Relaxed structures: P63/mmc CuAlO2(10-10) on I4/m Ba2CaWO6(001)

2 cells of CuAlO2(10-10) on 2 of Ba2CaWO6(001), with [1-210] along [100]; the film is strained by +4.9% and +4.5% in the plane and −2.3% along its normal. The learned potential PET-MAD placed the film on the substrate, for up to three pairs of terminations. DFT then relaxed up to 6 Å on each side of the interface, with the rest of the substrate held and the rest of the film rigid, and the same atoms of each slab alone.

The interface (32 Al, 20 Ba, 10 Ca, 32 Cu, 124 O and 10 W atoms), relaxed in r2SCAN+rVV10:
228
Lattice="5.9248 0 0 0 11.8495 0 0 0 53.76" pbc="T T F"
O 0.256 5.586 7.352
O 0.256 11.511 7.352
Ba 5.882 3.109 7.642
Ba 5.882 9.034 7.642
O 2.94 3.073 7.704
Ba 2.755 5.875 7.653
O 2.94 8.998 7.704
Ba 2.755 11.8 7.653
Ca 5.881 0.01 9.579
O 4.086 1.411 9.556
O 1.399 1.8 9.572
W 2.94 2.955 9.618
Ca 5.881 5.935 9.579
O 4.086 7.336 9.556
O 1.399 7.724 9.572
W 2.94 8.879 9.618
O 4.487 4.112 9.684
O 1.785 4.493 9.738
O 4.487 10.037 9.684
O 1.785 10.418 9.738
O 2.956 2.867 11.548
O 2.956 8.792 11.548
Ba 2.966 0.006 11.773
Ba 0.012 2.97 11.765
Ba 2.966 5.931 11.773
Ba 0.012 8.895 11.765
O 5.916 0.013 11.91
O 5.916 5.938 11.91
W 0 0 13.829
O 1.396 1.32 13.829
O 4.605 1.396 13.829
Ca 2.962 2.962 13.829
O 1.32 4.529 13.829
O 4.529 4.605 13.829
W 0 5.925 13.829
O 1.396 7.245 13.829
O 4.605 7.321 13.829
Ca 2.962 8.887 13.829
O 1.32 10.453 13.829
O 4.529 10.53 13.829
O 0 0 15.75
O 0 5.925 15.75
Ba 2.962 0 15.924
Ba 0 2.962 15.924
Ba 2.962 5.925 15.924
Ba 0 8.887 15.924
O 2.962 2.962 16.099
O 2.962 8.887 16.099
Ca 0 0 18.02
O 1.566 1.643 18.02
O 4.282 1.566 18.02
W 2.962 2.962 18.02
O 4.359 4.282 18.02
O 1.643 4.359 18.02
Ca 0 5.925 18.02
O 4.282 7.491 18.02
O 1.566 7.567 18.02
W 2.962 8.887 18.02
O 4.359 10.207 18.02
O 1.643 10.283 18.02
O 2.962 2.962 19.941
O 2.962 8.887 19.941
Ba 2.962 0 20.115
Ba 0 2.962 20.115
Ba 2.962 5.925 20.115
Ba 0 8.887 20.115
O 0 0 20.29
O 0 5.925 20.29
O 1.378 1.328 22.208
O 4.583 1.363 22.212
Ca 2.962 2.959 22.211
O 1.346 4.531 22.197
O 4.549 4.562 22.191
W 0 5.923 22.209
O 1.378 7.292 22.162
O 4.575 7.322 22.167
Ca 2.962 8.889 22.189
O 1.342 10.482 22.205
O 4.547 10.518 22.201
W 0 11.848 22.228
Ba 2.962 5.946 24.145
O 0 5.977 24.055
Ba 2.961 11.835 24.132
O 0 11.835 24.212
Ba 0 2.927 24.349
Ba 5.922 8.886 24.302
O 2.965 9.376 24.534
O 2.962 2.433 24.562
O 1.644 4.394 25.778
O 4.284 4.392 25.777
O 1.633 7.498 25.852
O 4.287 7.494 25.855
W 2.963 3.172 26.265
W 2.961 8.703 26.266
Ca 0 5.897 26.354
O 1.591 2.096 27.139
O 4.334 2.095 27.14
O 1.587 9.891 27.086
O 4.338 9.89 27.085
Ca 5.923 11.7 27.1
O 2.963 4.118 28.143
O 2.962 7.911 28.181
O 0 4.211 28.258
Cu 2.962 6.008 28.345
O 0 7.859 28.29
Al 1.434 3.106 28.796
Al 4.491 3.106 28.796
Cu 0.001 6.04 28.848
Al 1.437 8.947 28.798
Al 4.487 8.947 28.798
O 0 2.055 29.63
O 2.962 2.055 29.635
O 2.962 10.029 29.605
O 0 10.067 29.578
Cu 2.962 0.12 29.707
Cu 0 0.141 29.91
O 1.501 4.071 30.502
O 4.424 4.07 30.503
O 1.499 8.047 30.516
O 4.425 8.046 30.515
Cu 1.604 6.055 30.643
Cu 4.32 6.054 30.642
Al 2.962 3.065 31.241
Al 2.962 9.057 31.242
Al 0 3.106 31.257
Al 5.924 9.02 31.256
Cu 1.488 0.142 32.108
Cu 4.437 0.142 32.108
O 1.475 2.077 32.078
O 4.45 2.078 32.078
O 1.473 10.055 32.066
O 4.452 10.055 32.067
O 0 4.11 32.87
O 2.963 4.101 32.873
Cu 0 6.068 32.877
Cu 2.962 6.067 32.901
O 0 8.027 32.874
O 2.962 8.036 32.878
Al 1.481 3.107 33.668
Al 4.444 3.107 33.668
Al 1.481 9.031 33.67
Al 4.443 9.031 33.67
Cu 0 0.144 34.476
Cu 2.962 0.144 34.476
O 2.961 2.096 34.472
O 5.924 2.096 34.472
O 0.001 10.042 34.471
O 2.964 10.042 34.471
O 1.482 4.117 35.263
O 4.444 4.117 35.263
Cu 1.48 6.069 35.263
Cu 4.443 6.069 35.263
O 1.481 8.021 35.266
O 4.443 8.021 35.266
Al 0 3.107 36.065
Al 2.962 3.107 36.065
Al 0 9.031 36.068
Al 2.962 9.031 36.068
Cu 1.481 0.144 36.873
Cu 4.443 0.144 36.873
O 1.48 2.096 36.869
O 4.442 2.096 36.869
O 1.483 10.042 36.869
O 4.445 10.042 36.869
O 0 4.117 37.661
O 2.963 4.117 37.661
Cu 2.962 6.069 37.66
Cu 5.924 6.069 37.66
O -0.001 8.021 37.664
O 2.962 8.021 37.664
Al 1.481 3.107 38.463
Al 4.444 3.107 38.463
Al 1.481 9.031 38.465
Al 4.443 9.031 38.465
Cu 0 0.144 39.271
Cu 2.962 0.144 39.271
O 2.961 2.096 39.267
O 5.924 2.096 39.267
O 0.001 10.042 39.266
O 2.964 10.042 39.266
O 1.482 4.117 40.058
O 4.444 4.117 40.058
Cu 1.48 6.069 40.058
Cu 4.443 6.069 40.058
O 1.481 8.021 40.061
O 4.443 8.021 40.061
Al 0 3.107 40.86
Al 2.962 3.107 40.86
Al 0 9.031 40.862
Al 2.962 9.031 40.862
Cu 1.481 0.145 41.664
Cu 4.443 0.145 41.664
O 1.481 2.12 41.657
O 4.443 2.12 41.657
O 1.482 10.018 41.658
O 4.445 10.018 41.658
O 2.962 4.132 42.481
O 5.924 4.132 42.481
Cu 0 6.069 42.487
Cu 2.963 6.069 42.487
O 2.961 8.004 42.483
O 5.924 8.004 42.483
Al 1.479 3.136 43.27
Al 4.442 3.136 43.27
Al 1.48 9.001 43.271
Al 4.442 9.001 43.271
Cu 2.961 0.143 43.976
Cu 5.923 0.143 43.976
O 2.96 2.086 43.984
O 5.923 2.086 43.984
O 2.962 10.05 43.985
O 5.924 10.05 43.985
Cu 1.48 6.067 44.847
Cu 4.443 6.067 44.847
O 1.48 4.077 44.983
O 4.443 4.077 44.983
O 1.481 8.056 44.983
O 4.444 8.056 44.983
Al 2.959 2.823 45.657
Al 5.921 2.823 45.657
Al 2.961 9.309 45.657
Al 5.923 9.309 45.657
Cu 1.478 0.14 46.385
Cu 4.441 0.14 46.385
O 1.477 2.027 46.401
O 4.439 2.027 46.401
O 1.48 10.103 46.402
O 4.443 10.103 46.402

The strained slab of P63/mmc CuAlO2(10-10) alone (32 Al, 32 Cu and 64 O atoms), relaxed in r2SCAN+rVV10:
128
Lattice="5.9248 0 0 0 11.8495 0 0 0 32" pbc="T T F"
O 0 4.176 6.872
O 2.962 4.176 6.873
Cu 0 6.064 6.912
Cu 2.962 6.064 6.912
O 2.961 7.952 6.874
O 5.924 7.952 6.874
Al 1.481 3.388 7.621
Al 4.444 3.388 7.621
Al 1.48 8.741 7.622
Al 4.443 8.741 7.622
O 2.962 2.131 8.292
O 5.924 2.13 8.291
O 2.961 9.999 8.291
O 5.924 9.999 8.292
Cu -0.001 0.14 8.444
Cu 2.962 0.14 8.444
O 1.481 4.12 9.286
O 4.443 4.12 9.286
Cu 1.481 6.065 9.291
Cu 4.443 6.065 9.291
O 1.481 8.01 9.287
O 4.443 8.01 9.287
Al 0 3.07 9.997
Al 2.962 3.069 9.998
Al 0 9.061 9.999
Al 2.962 9.061 9.998
Cu 1.481 0.141 10.788
Cu 4.444 0.141 10.788
O 1.48 2.077 10.786
O 4.443 2.076 10.786
O 1.481 10.055 10.786
O 4.444 10.054 10.786
O 0 4.088 11.607
O 2.962 4.088 11.608
Cu 0 6.067 11.602
Cu 2.962 6.067 11.602
O 0 8.045 11.609
O 2.962 8.045 11.609
Al 1.481 3.105 12.403
Al 4.444 3.105 12.403
Al 1.481 9.029 12.405
Al 4.443 9.029 12.405
Cu 0 0.142 13.211
Cu 2.962 0.142 13.211
O 2.961 2.094 13.207
O 5.924 2.094 13.207
O 0.001 10.04 13.206
O 2.964 10.04 13.206
O 1.482 4.115 13.999
O 4.444 4.115 13.999
Cu 1.48 6.067 13.998
Cu 4.443 6.067 13.998
O 1.481 8.018 14.002
O 4.443 8.018 14.002
Al 0 3.105 14.8
Al 2.962 3.105 14.8
Al 0 9.029 14.803
Al 2.962 9.029 14.803
Cu 1.481 0.142 15.608
Cu 4.443 0.142 15.608
O 1.48 2.094 15.604
O 4.442 2.094 15.604
O 1.483 10.04 15.604
O 4.445 10.04 15.604
O 0 4.115 16.396
O 2.963 4.115 16.396
Cu 2.962 6.067 16.395
Cu 5.924 6.067 16.395
O -0.001 8.018 16.399
O 2.962 8.018 16.399
Al 1.481 3.105 17.198
Al 4.444 3.105 17.198
Al 1.481 9.029 17.2
Al 4.443 9.029 17.2
Cu 0 0.142 18.006
Cu 2.962 0.142 18.006
O 2.961 2.094 18.002
O 5.924 2.094 18.002
O 0.001 10.04 18.001
O 2.964 10.04 18.001
O 1.482 4.115 18.794
O 4.444 4.115 18.794
Cu 1.48 6.067 18.793
Cu 4.443 6.067 18.793
O 1.481 8.018 18.796
O 4.443 8.018 18.796
Al 0 3.105 19.595
Al 2.962 3.105 19.595
Al 0 9.029 19.598
Al 2.962 9.029 19.598
Cu 1.481 0.143 20.399
Cu 4.443 0.143 20.399
O 1.481 2.118 20.392
O 4.443 2.118 20.392
O 1.482 10.015 20.393
O 4.445 10.015 20.393
O 2.962 4.13 21.217
O 5.924 4.13 21.217
Cu 0 6.066 21.222
Cu 2.963 6.066 21.222
O 2.961 8.002 21.218
O 5.924 8.002 21.218
Al 1.479 3.134 22.005
Al 4.442 3.134 22.005
Al 1.48 8.999 22.006
Al 4.442 8.999 22.006
Cu 2.961 0.141 22.711
Cu 5.923 0.141 22.711
O 2.96 2.084 22.719
O 5.923 2.084 22.719
O 2.962 10.047 22.721
O 5.924 10.047 22.721
Cu 1.48 6.065 23.582
Cu 4.443 6.065 23.582
O 1.48 4.075 23.718
O 4.443 4.075 23.718
O 1.481 8.054 23.718
O 4.444 8.054 23.718
Al 2.959 2.821 24.392
Al 5.921 2.821 24.392
Al 2.961 9.307 24.392
Al 5.923 9.307 24.392
Cu 1.478 0.138 25.12
Cu 4.441 0.138 25.12
O 1.477 2.025 25.136
O 4.439 2.025 25.136
O 1.48 10.101 25.137
O 4.443 10.101 25.137

The interface (32 Al, 20 Ba, 10 Ca, 32 Cu, 124 O and 10 W atoms), relaxed in r2SCAN+rVV10:
228
Lattice="5.9248 0 0 0 11.8495 0 0 0 53.76" pbc="T T F"
Ca 2.965 2.96 7.341
Ca 2.965 8.885 7.341
O 1.341 1.306 7.512
O 4.62 1.337 7.521
O 1.31 4.583 7.528
O 4.59 4.616 7.528
O 1.341 7.23 7.512
O 4.62 7.261 7.521
O 1.31 10.508 7.528
O 4.59 10.54 7.528
W 0.003 0 7.73
W 0.003 5.924 7.73
O 0.006 0.006 9.536
Ba 2.967 0 9.507
Ba 0.004 2.962 9.504
O 0.006 5.931 9.536
Ba 2.967 5.925 9.507
Ba 0.004 8.887 9.504
O 2.962 2.955 9.693
O 2.962 8.88 9.693
W 2.962 2.96 11.629
O 4.37 4.267 11.649
W 2.962 8.885 11.629
O 4.37 10.191 11.649
O 4.269 1.552 11.658
O 1.556 1.654 11.656
O 1.655 4.366 11.652
Ca 0 5.922 11.736
O 4.269 7.476 11.658
O 1.556 7.578 11.656
O 1.655 10.291 11.652
Ca 0 11.847 11.736
O 2.962 2.962 13.578
O 2.962 8.887 13.578
Ba 2.962 0 13.752
Ba 0 2.962 13.752
Ba 2.962 5.925 13.752
Ba 0 8.887 13.752
O 0 0 13.926
O 0 5.925 13.926
W 0 0 15.847
O 1.396 1.32 15.847
O 4.605 1.396 15.847
Ca 2.962 2.962 15.847
O 1.32 4.529 15.847
O 4.529 4.605 15.847
W 0 5.925 15.847
O 1.396 7.245 15.847
O 4.605 7.321 15.847
Ca 2.962 8.887 15.847
O 1.32 10.453 15.847
O 4.529 10.53 15.847
O 0 0 17.769
O 0 5.925 17.769
Ba 2.962 0 17.943
Ba 0 2.962 17.943
Ba 2.962 5.925 17.943
Ba 0 8.887 17.943
O 2.962 2.962 18.117
O 2.962 8.887 18.117
Ca 0 0 20.038
O 1.566 1.643 20.038
O 4.282 1.566 20.038
W 2.962 2.962 20.038
O 4.359 4.282 20.038
O 1.643 4.359 20.038
Ca 0 5.925 20.038
O 4.282 7.491 20.038
O 1.566 7.567 20.038
W 2.962 8.887 20.038
O 4.359 10.207 20.038
O 1.643 10.283 20.038
O 2.964 2.957 21.966
O 2.964 8.893 21.966
Ba 2.962 0 22.095
Ba 5.924 2.992 22.086
Ba 2.965 5.925 22.119
Ba 5.923 8.857 22.086
O 5.905 5.922 22.269
O 5.921 11.847 22.3
O 1.347 4.552 24.145
O 1.364 7.279 24.145
W 5.924 -0.001 24.224
O 1.382 1.365 24.22
O 4.552 1.375 24.224
O 4.558 4.567 24.17
W 5.924 5.924 24.212
O 4.575 7.298 24.165
O 1.371 10.472 24.223
O 4.542 10.483 24.229
Ca 2.963 3.016 24.302
Ca 2.963 8.832 24.303
O 0.001 0.004 26.078
Ba 2.969 0.001 26.086
Ba 0.028 2.971 26.059
O 0.007 5.926 26.092
Ba 0.03 8.874 26.059
Ba 2.963 5.923 26.304
O 2.864 3.418 26.809
O 2.864 8.428 26.809
O 1.288 1.841 28.225
O 4.474 1.838 28.204
O 1.289 10.009 28.223
O 4.475 10.011 28.201
Cu 1.187 0 28.485
Cu 4.578 0 28.532
Al 2.882 2.821 28.561
Al 2.883 9.028 28.559
Al 5.835 2.717 29.085
Al 5.836 9.133 29.084
O 1.326 3.967 29.562
O 4.409 3.962 29.555
O 1.327 7.884 29.561
O 4.409 7.888 29.555
Cu 1.283 5.925 29.702
Cu 4.454 5.925 29.706
Cu 2.868 0.001 30.513
O 2.876 1.996 30.453
O 2.876 9.855 30.451
Cu 5.846 0.001 30.748
O 5.835 1.936 30.672
O 5.835 9.914 30.671
Al 1.436 2.994 31.265
Al 4.309 2.991 31.268
Al 1.437 8.858 31.264
Al 4.309 8.86 31.267
O 2.873 3.997 32.059
O 5.833 3.994 32.074
Cu 2.872 5.925 32.067
Cu 5.833 5.926 32.096
O 2.872 7.854 32.058
O 5.833 7.857 32.073
Cu 1.444 0.001 32.897
Cu 4.302 0.002 32.895
O 1.414 1.977 32.888
O 4.33 1.976 32.89
O 1.414 9.875 32.886
O 4.33 9.876 32.888
Al 2.872 2.964 33.68
Al 5.834 2.964 33.68
Al 2.872 8.889 33.678
Al 5.834 8.889 33.678
O 1.392 3.975 34.481
O 4.354 3.975 34.481
Cu 1.39 5.927 34.486
Cu 4.352 5.927 34.486
O 1.39 7.878 34.482
O 4.352 7.878 34.482
Cu 2.871 0.002 35.273
Cu 5.833 0.002 35.273
O 2.871 1.953 35.276
O 5.834 1.953 35.276
O 2.872 9.899 35.274
O 5.835 9.899 35.274
Al 1.39 2.964 36.078
Al 4.353 2.964 36.078
Al 1.391 8.889 36.075
Al 4.353 8.889 36.075
O 2.873 3.975 36.879
O 5.836 3.975 36.879
Cu 2.871 5.927 36.883
Cu 5.834 5.927 36.883
O 2.871 7.878 36.88
O 5.833 7.878 36.88
Cu 1.39 0.002 37.67
Cu 4.352 0.002 37.67
O 1.39 1.953 37.674
O 4.352 1.953 37.674
O 1.391 9.899 37.671
O 4.353 9.899 37.671
Al 2.872 2.964 38.475
Al 5.834 2.964 38.475
Al 2.872 8.889 38.473
Al 5.834 8.889 38.473
O 1.392 3.975 39.276
O 4.354 3.975 39.276
Cu 1.39 5.927 39.281
Cu 4.352 5.927 39.281
O 1.39 7.878 39.277
O 4.352 7.878 39.277
Cu 2.871 0.002 40.068
Cu 5.833 0.002 40.068
O 2.871 1.953 40.071
O 5.834 1.953 40.071
O 2.872 9.899 40.069
O 5.835 9.899 40.069
Al 1.39 2.964 40.873
Al 4.353 2.964 40.873
Al 1.391 8.889 40.87
Al 4.353 8.889 40.87
O 2.873 3.95 41.668
O 5.835 3.95 41.668
Cu 2.872 5.927 41.674
Cu 5.834 5.927 41.674
O 2.871 7.902 41.667
O 5.834 7.902 41.667
Cu 1.391 0.001 42.497
Cu 4.353 0.001 42.497
O 1.39 1.937 42.493
O 4.352 1.937 42.493
O 1.39 9.914 42.492
O 4.352 9.914 42.492
Al 2.87 2.934 43.281
Al 5.832 2.934 43.281
Al 2.87 8.918 43.28
Al 5.832 8.918 43.28
O 1.39 3.982 43.995
O 4.352 3.982 43.995
Cu 1.389 5.926 43.986
Cu 4.351 5.926 43.986
O 1.388 7.868 43.994
O 4.351 7.868 43.994
Cu 2.871 -0.001 44.857
Cu 5.833 -0.001 44.857
O 2.872 1.988 44.994
O 5.834 1.988 44.994
O 2.871 9.86 44.993
O 5.833 9.86 44.993
Al 1.389 3.242 45.667
Al 4.351 3.242 45.667
Al 1.387 8.605 45.667
Al 4.349 8.605 45.667
O 2.871 4.036 46.412
O 5.833 4.036 46.412
Cu 2.869 5.922 46.395
Cu 5.831 5.922 46.395
O 2.867 7.809 46.411
O 5.83 7.809 46.411
